Relaxed structures from a DFT study of an adlayer of atomic B on W(110)

They can include metastable forms and reference structures, such as a clean host or a free molecule. Learned potentials proposed many of the starting structures, and made any amorphous part.

A slab (B16W64), relaxed in rev-vdW-DF2 with the first 32 atoms held:
80
Lattice="10.9878 0 0 -3.6626 10.3594 0 0 0 22.5" pbc="T T F"
W 0 0 6
W 2.747 0 6
W 5.494 0 6
W 8.241 0 6
W -0.916 2.59 6
W 1.831 2.59 6
W 4.578 2.59 6
W 7.325 2.59 6
W -1.831 5.18 6
W 0.916 5.18 6
W 3.663 5.18 6
W 6.41 5.18 6
W -2.747 7.769 6
W 0 7.769 6
W 2.747 7.769 6
W 5.494 7.769 6
W 0.916 1.295 8.243
W 3.663 1.295 8.243
W 6.41 1.295 8.243
W 9.156 1.295 8.243
W 0 3.885 8.243
W 2.747 3.885 8.243
W 5.494 3.885 8.243
W 8.241 3.885 8.243
W -0.916 6.475 8.243
W 1.831 6.475 8.243
W 4.578 6.475 8.243
W 7.325 6.475 8.243
W -1.831 9.064 8.243
W 0.916 9.064 8.243
W 3.663 9.064 8.243
W 6.41 9.064 8.243
W 0.007 7.765 10.439
W 2.763 -0.001 10.462
W 5.512 0.003 10.509
W 10.982 0.004 10.476
W -0.917 2.603 10.49
W 1.834 2.608 10.484
W 4.592 2.607 10.498
W 7.331 2.586 10.52
W 0.901 5.176 10.492
W 3.656 5.185 10.506
W 6.397 5.161 10.499
W 9.159 5.161 10.509
W -2.741 7.755 10.462
W 2.746 7.784 10.492
W 5.477 7.761 10.484
W 4.565 10.356 10.49
W 9.152 1.299 12.627
W 0.974 1.241 12.72
W 3.601 1.35 12.676
W 2.754 3.868 12.701
W 5.428 3.931 12.673
W 1.926 6.408 12.717
W -0.849 6.539 12.653
W 4.596 6.475 12.702
W 7.253 6.514 12.677
W 0.876 8.979 12.654
W 6.48 9.028 12.719
W -1.883 9.101 12.68
W 6.276 1.309 12.83
W 0.036 3.739 12.801
W 8.182 4.006 12.83
W 3.813 9.08 12.8
B 10.601 0.273 14.22
B 0.483 5.495 14.238
B -2.309 7.503 14.181
B 2.307 8.072 14.237
B -0.518 10.037 14.181
B 4.682 0.316 14.299
B 7.797 2.257 14.284
B 8.588 5.84 14.299
B 7.655 0.528 14.434
B -0.342 1.945 14.351
B 9.38 2.967 14.434
B -1.119 4.823 14.402
B -0.704 8.267 14.437
B 2.405 9.806 14.401
B 5.378 10.034 14.351
B 0.71 7.266 14.459

A slab (B16W64), relaxed in rev-vdW-DF2 with the first 32 atoms held:
80
Lattice="10.9878 0 0 -3.6626 10.3594 0 0 0 22.5" pbc="T T F"
W 0 0 6
W 2.747 0 6
W 5.494 0 6
W 8.241 0 6
W -0.916 2.59 6
W 1.831 2.59 6
W 4.578 2.59 6
W 7.325 2.59 6
W -1.831 5.18 6
W 0.916 5.18 6
W 3.663 5.18 6
W 6.41 5.18 6
W -2.747 7.769 6
W 0 7.769 6
W 2.747 7.769 6
W 5.494 7.769 6
W 0.916 1.295 8.243
W 3.663 1.295 8.243
W 6.41 1.295 8.243
W 9.156 1.295 8.243
W 0 3.885 8.243
W 2.747 3.885 8.243
W 5.494 3.885 8.243
W 8.241 3.885 8.243
W -0.916 6.475 8.243
W 1.831 6.475 8.243
W 4.578 6.475 8.243
W 7.325 6.475 8.243
W -1.831 9.064 8.243
W 0.916 9.064 8.243
W 3.663 9.064 8.243
W 6.41 9.064 8.243
W 0.911 5.167 10.441
W 2.757 7.777 10.441
W 8.248 0.015 10.521
W 10.978 0.006 10.507
W 1.83 2.584 10.494
W 4.573 2.591 10.508
W 7.34 2.579 10.483
W 10.06 2.578 10.521
W -1.831 5.184 10.465
W 3.663 5.179 10.48
W 6.406 5.183 10.508
W -2.745 7.767 10.505
W 0.009 7.763 10.466
W 5.499 7.772 10.494
W -0.913 10.358 10.505
W 1.827 10.358 10.465
W 1.827 6.477 12.579
W 1.011 1.25 12.707
W 6.336 1.33 12.67
W 2.863 3.808 12.719
W 0.017 3.933 12.655
W 8.182 3.941 12.669
W 4.689 6.39 12.719
W -1.013 6.537 12.696
W 3.622 9.031 12.655
W 6.484 8.989 12.707
W -1.841 9.071 12.708
W 0.824 9.135 12.696
W 3.674 1.287 12.781
W 5.528 3.86 12.751
W 7.336 6.466 12.781
W 9.296 1.196 13.011
B 7.719 2.311 14.118
B 1.423 2.908 14.229
B 3.146 5.544 14.233
B 0.493 7.42 14.217
B 5.057 8.048 14.229
B -0.141 2.295 14.335
B -1.407 4.896 14.259
B 5.114 9.726 14.334
B 2.24 10.052 14.259
B 7.48 0.456 14.416
B 9.389 3.154 14.416
B 1.631 4.703 14.416
B 3.434 7.253 14.416
B 0.185 5.708 14.454
B 2.004 8.281 14.454
B 1.819 6.482 14.89

A slab (B16W64), relaxed in rev-vdW-DF2 with the first 32 atoms held:
80
Lattice="10.9878 0 0 -3.6626 10.3594 0 0 0 22.5" pbc="T T F"
W 0 0 6
W 2.747 0 6
W 5.494 0 6
W 8.241 0 6
W -0.916 2.59 6
W 1.831 2.59 6
W 4.578 2.59 6
W 7.325 2.59 6
W -1.831 5.18 6
W 0.916 5.18 6
W 3.663 5.18 6
W 6.41 5.18 6
W -2.747 7.769 6
W 0 7.769 6
W 2.747 7.769 6
W 5.494 7.769 6
W 0.916 1.295 8.243
W 3.663 1.295 8.243
W 6.41 1.295 8.243
W 9.156 1.295 8.243
W 0 3.885 8.243
W 2.747 3.885 8.243
W 5.494 3.885 8.243
W 8.241 3.885 8.243
W -0.916 6.475 8.243
W 1.831 6.475 8.243
W 4.578 6.475 8.243
W 7.325 6.475 8.243
W -1.831 9.064 8.243
W 0.916 9.064 8.243
W 3.663 9.064 8.243
W 6.41 9.064 8.243
W 8.226 -0.001 10.521
W 10.983 0.001 10.469
W 1.829 2.604 10.473
W 4.577 2.598 10.474
W 7.322 2.593 10.523
W 10.062 2.593 10.499
W 0.906 5.172 10.5
W 3.656 5.186 10.481
W 6.41 5.171 10.472
W 9.16 5.151 10.493
W -2.735 7.755 10.451
W 0.02 7.777 10.472
W 2.739 7.796 10.509
W 5.48 7.772 10.467
W -0.883 10.345 10.457
W 1.845 10.357 10.535
W -0.899 6.475 12.631
W 4.599 6.505 12.647
W 0.984 1.219 12.687
W 3.615 1.322 12.651
W 9.133 1.324 12.697
W 2.72 3.857 12.689
W 5.372 3.974 12.692
W 1.925 6.384 12.711
W 7.259 6.507 12.66
W 6.527 9.015 12.706
W -1.828 9.086 12.652
W 6.3 1.398 12.826
W 0.047 3.709 12.813
W 3.835 9.085 12.812
W 8.179 4.01 12.859
W 1.056 8.895 12.887
B -0.495 10.042 14.137
B 10.613 0.276 14.211
B 6.559 3.181 14.207
B 0.491 5.462 14.229
B -2.33 7.497 14.181
B 4.697 0.34 14.306
B -0.255 1.938 14.333
B 8.587 5.829 14.296
B 0.565 7.147 14.328
B 2.491 10.022 14.32
B 5.412 9.963 14.31
B -1.127 4.796 14.407
B -0.723 8.229 14.403
B 7.682 0.461 14.463
B 7.874 2.249 14.479
B 9.479 2.968 14.456

A slab (B17W64), relaxed in rev-vdW-DF2 with the first 32 atoms held:
81
Lattice="10.9878 0 0 -3.6626 10.3594 0 0 0 22.5" pbc="T T F"
W 0 0 6
W 2.747 0 6
W 5.494 0 6
W 8.241 0 6
W -0.916 2.59 6
W 1.831 2.59 6
W 4.578 2.59 6
W 7.325 2.59 6
W -1.831 5.18 6
W 0.916 5.18 6
W 3.663 5.18 6
W 6.41 5.18 6
W -2.747 7.769 6
W 0 7.769 6
W 2.747 7.769 6
W 5.494 7.769 6
W 0.916 1.295 8.243
W 3.663 1.295 8.243
W 6.41 1.295 8.243
W 9.156 1.295 8.243
W 0 3.885 8.243
W 2.747 3.885 8.243
W 5.494 3.885 8.243
W 8.241 3.885 8.243
W -0.916 6.475 8.243
W 1.831 6.475 8.243
W 4.578 6.475 8.243
W 7.325 6.475 8.243
W -1.831 9.064 8.243
W 0.916 9.064 8.243
W 3.663 9.064 8.243
W 6.41 9.064 8.243
W -2.734 7.763 10.431
W 8.219 0.002 10.529
W 10.985 0.002 10.465
W 1.828 2.607 10.479
W 4.585 2.591 10.467
W 7.316 2.583 10.511
W 10.067 2.588 10.495
W 0.9 5.175 10.507
W 3.648 5.194 10.491
W 6.407 5.172 10.457
W 9.159 5.161 10.461
W 0.016 7.771 10.486
W 2.742 7.788 10.524
W 5.473 7.768 10.478
W -0.877 10.344 10.463
W 1.85 10.352 10.547
W 3.628 1.329 12.643
W 5.385 3.98 12.646
W -0.955 6.43 12.637
W 7.251 6.524 12.633
W -1.832 9.077 12.64
W 0.992 1.212 12.689
W 9.148 1.315 12.703
W 2.726 3.865 12.685
W 8.273 3.943 12.74
W 1.91 6.378 12.726
W 4.599 6.492 12.706
W 6.522 9.025 12.7
W 0.058 3.708 12.835
W 3.832 9.083 12.812
W 6.299 1.488 12.925
W 1.042 8.897 12.896
B -0.513 10.048 14.134
B 10.62 0.271 14.221
B 6.749 4.99 14.179
B 0.432 5.465 14.23
B -2.336 7.474 14.191
B 4.686 0.347 14.316
B -0.239 1.935 14.333
B 6.644 3.317 14.306
B 0.521 7.14 14.328
B 2.483 10.025 14.315
B 5.415 9.954 14.322
B 7.691 0.454 14.442
B -1.199 4.791 14.435
B 8.39 5.765 14.431
B -0.763 8.223 14.414
B 7.906 2.262 14.491
B 9.494 2.977 14.483

A slab (B17W64), relaxed in rev-vdW-DF2 with the first 32 atoms held:
81
Lattice="10.9878 0 0 -3.6626 10.3594 0 0 0 22.5" pbc="T T F"
W 0 0 6
W 2.747 0 6
W 5.494 0 6
W 8.241 0 6
W -0.916 2.59 6
W 1.831 2.59 6
W 4.578 2.59 6
W 7.325 2.59 6
W -1.831 5.18 6
W 0.916 5.18 6
W 3.663 5.18 6
W 6.41 5.18 6
W -2.747 7.769 6
W 0 7.769 6
W 2.747 7.769 6
W 5.494 7.769 6
W 0.916 1.295 8.243
W 3.663 1.295 8.243
W 6.41 1.295 8.243
W 9.156 1.295 8.243
W 0 3.885 8.243
W 2.747 3.885 8.243
W 5.494 3.885 8.243
W 8.241 3.885 8.243
W -0.916 6.475 8.243
W 1.831 6.475 8.243
W 4.578 6.475 8.243
W 7.325 6.475 8.243
W -1.831 9.064 8.243
W 0.916 9.064 8.243
W 3.663 9.064 8.243
W 6.41 9.064 8.243
W 0.011 7.762 10.443
W 5.519 0.005 10.515
W 8.231 0.006 10.504
W 10.983 0.003 10.469
W 1.83 2.607 10.474
W 4.581 2.596 10.488
W 7.318 2.595 10.546
W 10.063 2.597 10.504
W 0.895 5.174 10.488
W 3.651 5.188 10.489
W 6.405 5.175 10.488
W 9.16 5.154 10.515
W -2.735 7.751 10.459
W 2.746 7.791 10.488
W 5.477 7.765 10.474
W -0.895 10.354 10.459
W 0.983 1.224 12.695
W 3.601 1.35 12.67
W 9.127 1.315 12.686
W 2.71 3.87 12.698
W 5.356 3.983 12.692
W 1.924 6.409 12.71
W -0.85 6.512 12.658
W 4.579 6.514 12.698
W 7.253 6.514 12.67
W 0.902 8.99 12.658
W 6.499 9.025 12.695
W -1.867 9.09 12.675
W 0.042 3.721 12.801
W 3.831 9.079 12.801
W 6.277 1.32 12.883
W 8.173 4.001 12.883
B 10.611 0.266 14.211
B 6.533 3.15 14.188
B 0.499 5.487 14.242
B -2.302 7.494 14.168
B 2.318 8.06 14.242
B -0.508 10.032 14.168
B 4.691 0.296 14.297
B -0.267 1.937 14.334
B 8.609 5.837 14.297
B 5.41 9.966 14.334
B -1.102 4.804 14.422
B -0.686 8.255 14.424
B 2.428 9.797 14.422
B 7.691 0.443 14.464
B 7.852 2.217 14.476
B 9.471 2.96 14.464
B 0.729 7.254 14.468

A slab (B17W64), relaxed in rev-vdW-DF2 with the first 32 atoms held:
81
Lattice="10.9878 0 0 -3.6626 10.3594 0 0 0 22.5" pbc="T T F"
W 0 0 6
W 2.747 0 6
W 5.494 0 6
W 8.241 0 6
W -0.916 2.59 6
W 1.831 2.59 6
W 4.578 2.59 6
W 7.325 2.59 6
W -1.831 5.18 6
W 0.916 5.18 6
W 3.663 5.18 6
W 6.41 5.18 6
W -2.747 7.769 6
W 0 7.769 6
W 2.747 7.769 6
W 5.494 7.769 6
W 0.916 1.295 8.243
W 3.663 1.295 8.243
W 6.41 1.295 8.243
W 9.156 1.295 8.243
W 0 3.885 8.243
W 2.747 3.885 8.243
W 5.494 3.885 8.243
W 8.241 3.885 8.243
W -0.916 6.475 8.243
W 1.831 6.475 8.243
W 4.578 6.475 8.243
W 7.325 6.475 8.243
W -1.831 9.064 8.243
W 0.916 9.064 8.243
W 3.663 9.064 8.243
W 6.41 9.064 8.243
W 8.274 0.055 10.368
W 0.911 5.165 10.433
W 2.716 7.687 10.395
W -0.007 0.026 10.515
W 5.452 0.002 10.497
W 1.843 2.562 10.505
W 4.578 2.573 10.494
W 7.282 2.597 10.533
W 10.047 2.626 10.453
W 3.701 5.149 10.518
W 9.126 5.211 10.513
W -2.716 7.81 10.466
W 0.001 7.781 10.524
W 5.552 7.753 10.521
W -0.936 10.335 10.481
W 6.395 5.188 10.576
W 3.679 9.045 12.273
W 0.034 3.941 12.595
W 3.665 1.125 12.682
W 9.106 1.36 12.723
W 2.67 3.863 12.732
W 1.941 6.385 12.655
W -0.754 6.463 12.75
W 7.479 6.845 12.748
W 6.487 1.13 12.827
W 0.765 1.419 12.794
W 8.133 3.986 12.776
W -1.929 9.25 12.825
W 6.271 9.205 12.844
W 5.288 3.547 12.886
W 4.651 6.545 12.895
W 1.054 8.838 12.953
B 6.386 5.217 13.466
B 2.958 7.786 14.033
B 9.772 2.92 14.06
B 4.502 10.204 14.073
B 2.251 2.214 14.287
B -1.332 4.551 14.331
B 8.594 5.762 14.326
B -2.076 7.441 14.344
B -0.597 8.136 14.326
B 4.475 8.518 14.316
B 2.089 0.553 14.364
B 5.107 1.902 14.424
B 3.776 2.871 14.402
B 2.897 9.541 14.36
B 5.066 0.209 14.5
B -0.281 9.838 14.494
B 3.609 1.179 14.976

A slab (B17W64), relaxed in rev-vdW-DF2 with the first 32 atoms held:
81
Lattice="10.9878 0 0 -3.6626 10.3594 0 0 0 22.5" pbc="T T F"
W 0 0 6
W 2.747 0 6
W 5.494 0 6
W 8.241 0 6
W -0.916 2.59 6
W 1.831 2.59 6
W 4.578 2.59 6
W 7.325 2.59 6
W -1.831 5.18 6
W 0.916 5.18 6
W 3.663 5.18 6
W 6.41 5.18 6
W -2.747 7.769 6
W 0 7.769 6
W 2.747 7.769 6
W 5.494 7.769 6
W 0.916 1.295 8.243
W 3.663 1.295 8.243
W 6.41 1.295 8.243
W 9.156 1.295 8.243
W 0 3.885 8.243
W 2.747 3.885 8.243
W 5.494 3.885 8.243
W 8.241 3.885 8.243
W -0.916 6.475 8.243
W 1.831 6.475 8.243
W 4.578 6.475 8.243
W 7.325 6.475 8.243
W -1.831 9.064 8.243
W 0.916 9.064 8.243
W 3.663 9.064 8.243
W 6.41 9.064 8.243
W 0.001 0 10.48
W 2.748 -0.001 10.515
W 8.25 0.014 10.458
W -0.916 2.59 10.486
W 1.828 2.592 10.482
W 4.579 2.59 10.515
W 7.324 2.591 10.481
W -1.828 5.177 10.482
W 0.915 5.18 10.486
W 3.663 5.179 10.481
W 6.408 5.18 10.515
W -2.748 7.771 10.515
W -0.001 7.77 10.481
W 2.737 7.756 10.457
W 5.491 7.772 10.48
W 1.834 10.357 10.48
W 3.662 9.064 12.593
W 0.995 1.236 12.7
W 9.168 1.311 12.689
W 6.312 1.37 12.705
W 2.829 3.829 12.699
W -0.001 3.884 12.697
W 8.158 3.94 12.701
W 4.676 6.4 12.704
W -0.996 6.534 12.7
W 1.822 6.461 12.69
W 6.512 8.998 12.704
W 0.812 9.132 12.705
W 3.641 1.31 12.762
W 5.494 3.885 12.792
W 7.346 6.46 12.762
W -1.832 9.065 12.792
B 10.57 0.308 14.236
B 7.756 2.297 14.236
B 1.397 2.897 14.228
B -1.396 4.872 14.229
B 3.233 5.47 14.235
B 0.419 7.461 14.236
B 4.987 8.128 14.232
B 2.339 10.001 14.232
B 7.523 0.512 14.441
B 3.467 7.257 14.441
B 2.026 8.276 14.439
B 5.302 9.852 14.443
B -0.203 2.086 14.462
B 9.36 3.093 14.461
B 1.629 4.676 14.462
B 0.205 5.684 14.461
B 3.664 9.065 14.896

A slab (B19W64), relaxed in rev-vdW-DF2 with the first 32 atoms held:
83
Lattice="10.9878 0 0 -3.6626 10.3594 0 0 0 22.5" pbc="T T F"
W 0 0 6
W 2.747 0 6
W 5.494 0 6
W 8.241 0 6
W -0.916 2.59 6
W 1.831 2.59 6
W 4.578 2.59 6
W 7.325 2.59 6
W -1.831 5.18 6
W 0.916 5.18 6
W 3.663 5.18 6
W 6.41 5.18 6
W -2.747 7.769 6
W 0 7.769 6
W 2.747 7.769 6
W 5.494 7.769 6
W 0.916 1.295 8.243
W 3.663 1.295 8.243
W 6.41 1.295 8.243
W 9.156 1.295 8.243
W 0 3.885 8.243
W 2.747 3.885 8.243
W 5.494 3.885 8.243
W 8.241 3.885 8.243
W -0.916 6.475 8.243
W 1.831 6.475 8.243
W 4.578 6.475 8.243
W 7.325 6.475 8.243
W -1.831 9.064 8.243
W 0.916 9.064 8.243
W 3.663 9.064 8.243
W 6.41 9.064 8.243
W -2.73 7.755 10.445
W -0.896 10.348 10.445
W 10.986 0.001 10.474
W -0.914 2.597 10.508
W 1.83 2.61 10.492
W 4.584 2.592 10.457
W 7.325 2.59 10.511
W -1.823 5.16 10.503
W 0.906 5.173 10.515
W 3.643 5.193 10.504
W 6.409 5.174 10.457
W 0.016 7.758 10.473
W 2.75 7.781 10.515
W 5.474 7.763 10.492
W 1.852 10.358 10.503
W 4.572 10.355 10.508
W 3.616 1.351 12.645
W 5.385 3.962 12.628
W 7.256 6.5 12.645
W 0.995 1.21 12.7
W 9.161 1.292 12.707
W 2.753 3.854 12.747
W 1.926 6.407 12.745
W -0.903 6.472 12.673
W 4.609 6.479 12.747
W 6.516 9.018 12.7
W -1.846 9.075 12.659
W 0.923 9.053 12.673
W 6.396 1.303 12.784
W 0.06 3.717 12.844
W 8.229 3.895 12.785
W 3.841 9.064 12.844
B 10.629 0.254 14.233
B 4.901 2.36 14.194
B 6.734 4.952 14.194
B -2.315 7.472 14.193
B -0.492 10.051 14.193
B -0.244 1.932 14.342
B 0.436 5.508 14.251
B 2.278 8.112 14.251
B 5.422 9.945 14.342
B 4.698 0.527 14.449
B 8.394 5.754 14.449
B 7.695 0.44 14.477
B 7.851 2.218 14.523
B 9.476 2.958 14.477
B 6.457 3.204 14.454
B -1.184 4.798 14.452
B 0.692 7.28 14.47
B -0.723 8.28 14.472
B 2.407 9.876 14.452

A slab (B19W64), relaxed in rev-vdW-DF2 with the first 32 atoms held:
83
Lattice="10.9878 0 0 -3.6626 10.3594 0 0 0 22.5" pbc="T T F"
W 0 0 6
W 2.747 0 6
W 5.494 0 6
W 8.241 0 6
W -0.916 2.59 6
W 1.831 2.59 6
W 4.578 2.59 6
W 7.325 2.59 6
W -1.831 5.18 6
W 0.916 5.18 6
W 3.663 5.18 6
W 6.41 5.18 6
W -2.747 7.769 6
W 0 7.769 6
W 2.747 7.769 6
W 5.494 7.769 6
W 0.916 1.295 8.243
W 3.663 1.295 8.243
W 6.41 1.295 8.243
W 9.156 1.295 8.243
W 0 3.885 8.243
W 2.747 3.885 8.243
W 5.494 3.885 8.243
W 8.241 3.885 8.243
W -0.916 6.475 8.243
W 1.831 6.475 8.243
W 4.578 6.475 8.243
W 7.325 6.475 8.243
W -1.831 9.064 8.243
W 0.916 9.064 8.243
W 3.663 9.064 8.243
W 6.41 9.064 8.243
W 9.113 5.168 10.43
W 8.288 0.017 10.476
W 0.053 0.056 10.477
W -0.903 2.618 10.457
W 1.827 2.574 10.491
W 4.574 2.588 10.469
W 7.325 2.592 10.454
W 0.884 5.146 10.482
W 3.621 5.163 10.502
W 6.351 5.217 10.5
W 0.006 7.746 10.486
W 5.471 7.807 10.544
W 8.204 7.793 10.494
W -0.878 10.349 10.481
W 1.898 10.324 10.472
W 2.768 7.738 10.572
W 3.84 1.248 12.65
W -1.199 6.439 12.622
W 6.428 1.336 12.679
W 9.247 1.484 12.672
W 2.633 3.744 12.735
W 5.49 3.834 12.709
W 8.102 3.981 12.677
W 7.19 6.541 12.687
W 1.04 9.011 12.701
W -0.104 3.807 12.817
W 1.424 6.222 12.837
W -1.638 9.034 12.753
W 3.989 9.312 12.829
W 6.774 9.327 12.759
W 1.116 1.264 12.931
W 4.276 6.236 12.858
B 2.733 7.752 13.32
B 5.542 7.8 13.484
B 7.729 2.337 14.23
B -0.083 7.633 14.205
B 7.716 0.649 14.326
B 4.183 2.845 14.267
B 4.225 4.54 14.346
B -1.595 4.903 14.27
B 2.642 0.225 14.387
B 10.55 0.508 14.379
B 2.843 5.374 14.434
B 5.424 10.118 14.398
B 2.704 2.009 14.497
B 9.24 3.162 14.48
B -0.135 5.708 14.485
B -0.334 2.193 14.554
B 1.269 2.979 14.595
B 1.294 4.723 14.618
B -0.42 9.136 14.703

A slab (B25W64), relaxed in rev-vdW-DF2 with the first 32 atoms held:
89
Lattice="10.9878 0 0 -3.6626 10.3594 0 0 0 22.5" pbc="T T F"
W 0 0 6
W 2.747 0 6
W 5.494 0 6
W 8.241 0 6
W -0.916 2.59 6
W 1.831 2.59 6
W 4.578 2.59 6
W 7.325 2.59 6
W -1.831 5.18 6
W 0.916 5.18 6
W 3.663 5.18 6
W 6.41 5.18 6
W -2.747 7.769 6
W 0 7.769 6
W 2.747 7.769 6
W 5.494 7.769 6
W 0.916 1.295 8.243
W 3.663 1.295 8.243
W 6.41 1.295 8.243
W 9.156 1.295 8.243
W 0 3.885 8.243
W 2.747 3.885 8.243
W 5.494 3.885 8.243
W 8.241 3.885 8.243
W -0.916 6.475 8.243
W 1.831 6.475 8.243
W 4.578 6.475 8.243
W 7.325 6.475 8.243
W -1.831 9.064 8.243
W 0.916 9.064 8.243
W 3.663 9.064 8.243
W 6.41 9.064 8.243
W 2.745 0.005 10.422
W 4.573 2.566 10.42
W 6.405 5.144 10.354
W -2.717 7.809 10.377
W 10.952 0.013 10.489
W -0.916 2.609 10.518
W 1.805 2.628 10.489
W 7.361 2.554 10.507
W -1.777 5.165 10.49
W 3.658 5.19 10.519
W 0.01 7.765 10.532
W 5.45 7.781 10.492
W 1.844 10.344 10.518
W 0.931 5.203 10.59
W 2.749 7.756 10.605
W 4.557 10.329 10.558
W 7.342 6.459 12.331
W 5.627 3.819 12.522
W 3.546 1.32 12.59
W -1.919 9.166 12.626
W 0.939 1.301 12.717
W 9.16 1.28 12.7
W 0.874 9.078 12.738
W 2.887 3.843 12.795
W -0.058 3.948 12.812
W 8.193 3.994 12.847
W 4.7 6.367 12.809
W 6.477 8.918 12.815
W 6.282 1.292 12.854
W -0.992 6.605 12.866
W 3.702 9.017 12.947
W 1.864 6.456 12.954
B 4.609 2.609 14.102
B 6.413 5.28 14.095
B 8.234 7.616 14.09
B -0.578 10.153 14.229
B 10.518 0.343 14.279
B 7.874 2.207 14.307
B 1.349 2.92 14.26
B 4.609 4.396 14.419
B 8.101 5.872 14.443
B -0.828 8.456 14.434
B 7.644 0.507 14.523
B 4.581 0.675 14.466
B -0.197 2.068 14.534
B 1.598 4.618 14.529
B -1.408 4.898 14.548
B 3.286 5.441 14.544
B 6.572 7.023 14.45
B 2.273 10.013 14.521
B 9.387 3.031 14.564
B 0.226 5.604 14.583
B 3.498 7.251 14.592
B 0.482 7.441 14.559
B 5.12 8.002 14.557
B 2.101 8.236 14.571
B 5.346 9.886 14.556

A slab (B25W64), relaxed in rev-vdW-DF2 with the first 32 atoms held:
89
Lattice="10.9878 0 0 -3.6626 10.3594 0 0 0 22.5" pbc="T T F"
W 0 0 6
W 2.747 0 6
W 5.494 0 6
W 8.241 0 6
W -0.916 2.59 6
W 1.831 2.59 6
W 4.578 2.59 6
W 7.325 2.59 6
W -1.831 5.18 6
W 0.916 5.18 6
W 3.663 5.18 6
W 6.41 5.18 6
W -2.747 7.769 6
W 0 7.769 6
W 2.747 7.769 6
W 5.494 7.769 6
W 0.916 1.295 8.243
W 3.663 1.295 8.243
W 6.41 1.295 8.243
W 9.156 1.295 8.243
W 0 3.885 8.243
W 2.747 3.885 8.243
W 5.494 3.885 8.243
W 8.241 3.885 8.243
W -0.916 6.475 8.243
W 1.831 6.475 8.243
W 4.578 6.475 8.243
W 7.325 6.475 8.243
W -1.831 9.064 8.243
W 0.916 9.064 8.243
W 3.663 9.064 8.243
W 6.41 9.064 8.243
W 2.753 0 10.405
W 4.566 2.574 10.41
W 6.394 5.152 10.354
W -2.719 7.803 10.37
W 10.95 0.018 10.516
W 7.371 2.55 10.524
W 1.8 2.62 10.501
W -1.788 5.166 10.482
W 0.92 5.189 10.533
W 3.658 5.195 10.522
W 0.005 7.76 10.518
W 2.754 7.771 10.543
W 5.454 7.781 10.508
W 1.846 10.346 10.505
W 10.055 2.591 10.575
W 4.572 10.353 10.603
W 7.338 6.453 12.339
W 5.608 3.825 12.517
W 3.572 1.301 12.557
W -1.916 9.146 12.592
W 0.99 1.307 12.742
W 0.87 9.074 12.75
W 6.295 1.295 12.849
W 2.884 3.816 12.836
W -0.044 3.995 12.761
W 8.189 3.982 12.848
W 1.844 6.463 12.773
W 6.458 8.902 12.823
W 3.652 8.989 12.837
W 4.698 6.351 12.878
W -1.015 6.592 12.885
W 9.33 1.13 13.044
B 4.598 2.595 14.105
B 6.416 5.265 14.112
B 8.212 7.637 14.092
B 7.841 2.215 14.223
B -0.617 10.174 14.2
B 1.365 2.968 14.272
B -0.138 2.275 14.407
B 4.615 4.391 14.416
B 6.569 7.009 14.448
B -0.852 8.474 14.41
B 7.589 0.461 14.523
B 4.568 0.677 14.456
B 9.404 3.073 14.541
B 1.622 4.694 14.503
B 8.097 5.877 14.462
B 5.159 9.722 14.473
B -1.417 4.898 14.61
B 3.26 5.463 14.583
B 0.221 5.647 14.626
B 3.461 7.236 14.605
B 0.474 7.428 14.589
B 5.102 8.016 14.579
B 2.084 8.229 14.566
B 2.282 10.031 14.567
B 1.859 6.438 15.101

A slab (B25W64), relaxed in rev-vdW-DF2 with the first 32 atoms held:
89
Lattice="10.9878 0 0 -3.6626 10.3594 0 0 0 22.5" pbc="T T F"
W 0 0 6
W 2.747 0 6
W 5.494 0 6
W 8.241 0 6
W -0.916 2.59 6
W 1.831 2.59 6
W 4.578 2.59 6
W 7.325 2.59 6
W -1.831 5.18 6
W 0.916 5.18 6
W 3.663 5.18 6
W 6.41 5.18 6
W -2.747 7.769 6
W 0 7.769 6
W 2.747 7.769 6
W 5.494 7.769 6
W 0.916 1.295 8.243
W 3.663 1.295 8.243
W 6.41 1.295 8.243
W 9.156 1.295 8.243
W 0 3.885 8.243
W 2.747 3.885 8.243
W 5.494 3.885 8.243
W 8.241 3.885 8.243
W -0.916 6.475 8.243
W 1.831 6.475 8.243
W 4.578 6.475 8.243
W 7.325 6.475 8.243
W -1.831 9.064 8.243
W 0.916 9.064 8.243
W 3.663 9.064 8.243
W 6.41 9.064 8.243
W 4.592 2.602 10.35
W 6.412 5.171 10.394
W -2.737 7.796 10.383
W -0.942 10.331 10.378
W 10.953 0.03 10.491
W 1.792 2.63 10.496
W 7.364 2.56 10.498
W -1.785 5.17 10.524
W 3.64 5.181 10.522
W 0.009 7.757 10.546
W 5.443 7.777 10.495
W 1.871 10.318 10.479
W 4.559 10.336 10.547
W -0.904 2.615 10.561
W 0.914 5.191 10.627
W 2.739 7.75 10.608
W 3.676 1.301 12.343
W 7.37 6.555 12.427
W 5.577 3.78 12.529
W -1.952 9.149 12.594
W 9.172 1.287 12.716
W 1.043 1.294 12.809
W 6.312 1.306 12.814
W 2.847 3.815 12.822
W 8.167 3.979 12.822
W 4.657 6.352 12.795
W 6.406 8.966 12.766
W 0.858 9.154 12.775
W -1.014 6.652 12.899
W -0.012 3.894 12.956
W 1.826 6.482 12.957
W 3.657 9.046 12.952
B 2.909 0.002 14.129
B 4.451 2.579 14.121
B 6.327 5.243 14.134
B 10.514 0.31 14.295
B 7.855 2.199 14.319
B 6.359 6.978 14.32
B -0.764 8.565 14.306
B 4.496 0.777 14.448
B 2.866 1.831 14.439
B 4.603 4.482 14.388
B 8.049 5.709 14.356
B 1.44 2.865 14.544
B 9.359 2.993 14.549
B -1.447 4.906 14.534
B 5.058 8.009 14.52
B 5.314 9.907 14.541
B 2.232 10.078 14.548
B 7.588 0.512 14.56
B -0.239 2.032 14.56
B 1.585 4.664 14.597
B 3.244 5.466 14.56
B 0.208 5.647 14.584
B 3.441 7.274 14.582
B 0.476 7.511 14.555
B 2.078 8.293 14.6
